Relaxed crystal structures

Nb3Cr3C (Fd-3m), relaxed in PBEsol:
{"group": "Fd-3m", "origin": 2, "cell": {"a": 11.422}, "sites": [["Nb", "48f", 0.4324, 0.125, 0.125], ["Cr", "16c", 0, 0, 0], ["Cr", "32e", 0.2034, 0.2034, 0.2034], ["C", "16d", 0.5, 0.5, 0.5]]}

Nb2CBi2 (R-3m), relaxed in r2SCAN:
{"group": "R-3m", "cell": {"a": 3.344, "c": 33.305}, "sites": [["Nb", "6c", 0, 0, 0.366], ["C", "3a", 0, 0, 0], ["Bi", "6c", 0, 0, 0.2281]]}

TaNb4C5 (Immm), relaxed in r2SCAN:
{"group": "Immm", "cell": {"a": 3.164, "b": 4.479, "c": 15.839}, "sites": [["Ta", "2a", 0, 0, 0], ["Nb", "4i", 0, 0, 0.1999], ["Nb", "4i", 0, 0, 0.3994], ["C", "2d", 0.5, 0, 0.5], ["C", "4j", 0.5, 0, 0.0987], ["C", "4j", 0.5, 0, 0.2998]]}

Hf5Nb5C9 (Cm), no spin, relaxed in r2SCAN:
{"group": "Cm", "cell": {"a": 5.576, "b": 16.072, "c": 5.591, "beta": 109.37}, "sites": [["Hf", "2a", 0, 0, 0], ["Hf", "4b", 0.0101, 0.1993, 0.979], ["Hf", "4b", 0.0126, 0.3966, 0.9908], ["Nb", "2a", 0.5292, 0, 0.4727], ["Nb", "4b", 0.497, 0.3934, 0.4751], ["Nb", "4b", 0.4998, 0.1973, 0.4878], ["C", "2a", 0.76, 0, 0.2408], ["C", "4b", 0.2551, 0.1984, 0.7282], ["C", "4b", 0.255, 0.4004, 0.7276], ["C", "4b", 0.2593, 0.0997, 0.2422], ["C", "4b", 0.259, 0.302, 0.2396]]}

Ta2Nb8C9 (C2), no spin, relaxed in r2SCAN:
{"group": "C2", "cell": {"a": 5.48, "b": 15.827, "c": 5.484, "beta": 109.87}, "sites": [["Ta", "4c", 0.2461, 0, 0.2551], ["Nb", "4c", 0.2331, 0.698, 0.7657], ["Nb", "4c", 0.244, 0.5942, 0.2437], ["Nb", "4c", 0.2438, 0.8029, 0.243], ["Nb", "4c", 0.2476, 0.3957, 0.255], ["C", "2a", 0, 0.0981, 0], ["C", "2a", 0, 0.2967, 0], ["C", "2a", 0, 0.4994, 0], ["C", "2a", 0, 0.6982, 0], ["C", "2a", 0, 0.8986, 0], ["C", "2b", 0, 0.3997, 0.5], ["C", "2b", 0, 0.5981, 0.5], ["C", "2b", 0, 0.7967, 0.5], ["C", "2b", 0, 0.998, 0.5]]}
